Relaxed crystal structures

Ti4GaSn (P-6m2), relaxed in r2SCAN+rVV10:
{"group": "P-6m2", "cell": {"a": 4.617, "c": 5.53}, "sites": [["Ti", "1a", 0, 0, 0], ["Ti", "1d", "1/3", "2/3", 0.5], ["Ti", "2i", "2/3", "1/3", 0.2508], ["Ga", "1b", 0, 0, 0.5], ["Sn", "1c", "1/3", "2/3", 0]]}

Ti4GaSn (P-6m2), relaxed in PBEsol:
{"group": "P-6m2", "cell": {"a": 4.595, "c": 5.48}, "sites": [["Ti", "1a", 0, 0, 0], ["Ti", "1d", "1/3", "2/3", 0.5], ["Ti", "2i", "2/3", "1/3", 0.2533], ["Ga", "1b", 0, 0, 0.5], ["Sn", "1c", "1/3", "2/3", 0]]}

AuGaSn (P4/nmm), relaxed in r2SCAN+rVV10:
{"group": "P4/nmm", "origin": 2, "cell": {"a": 4.538, "c": 6.325}, "sites": [["Au", "2c", 0.25, 0.25, 0.2162], ["Ga", "2a", 0.75, 0.25, 0], ["Sn", "2b", 0.75, 0.25, 0.5]]}

NaGa2Sn2 (I4/mmm), relaxed in r2SCAN+rVV10:
{"group": "I4/mmm", "cell": {"a": 4.842, "c": 11.039}, "sites": [["Na", "2a", 0, 0, 0], ["Ga", "4d", 0, 0.5, 0.25], ["Sn", "4e", 0, 0, 0.372]]}

Dy2GaSn (P21/m), relaxed in r2SCAN+rVV10:
{"group": "P2_1/m", "cell": {"a": 5.95, "b": 4.101, "c": 8.629, "beta": 107.66}, "sites": [["Dy", "2e", 0.1972, 0.25, 0.4255], ["Dy", "2e", 0.7193, 0.25, 0.9364], ["Ga", "2e", 0.1217, 0.25, 0.7924], ["Sn", "2e", 0.6255, 0.25, 0.2893]]}

Mg2GaSn (Amm2), relaxed in r2SCAN+rVV10:
{"group": "Amm2", "cell": {"a": 4.235, "b": 4.315, "c": 9.803}, "sites": [["Mg", "2a", 0, 0, 0.14], ["Ga", "2a", 0, 0, 0.418], ["Mg", "2b", 0.5, 0, 0.8848], ["Sn", "2b", 0.5, 0, 0.5965]]}

GaSn2Bi (Fm-3m), relaxed in r2SCAN+rVV10:
{"group": "Fm-3m", "cell": {"a": 7.487}, "sites": [["Ga", "4a", 0, 0, 0], ["Bi", "4b", 0.5, 0.5, 0.5], ["Sn", "8c", 0.25, 0.25, 0.25]]}
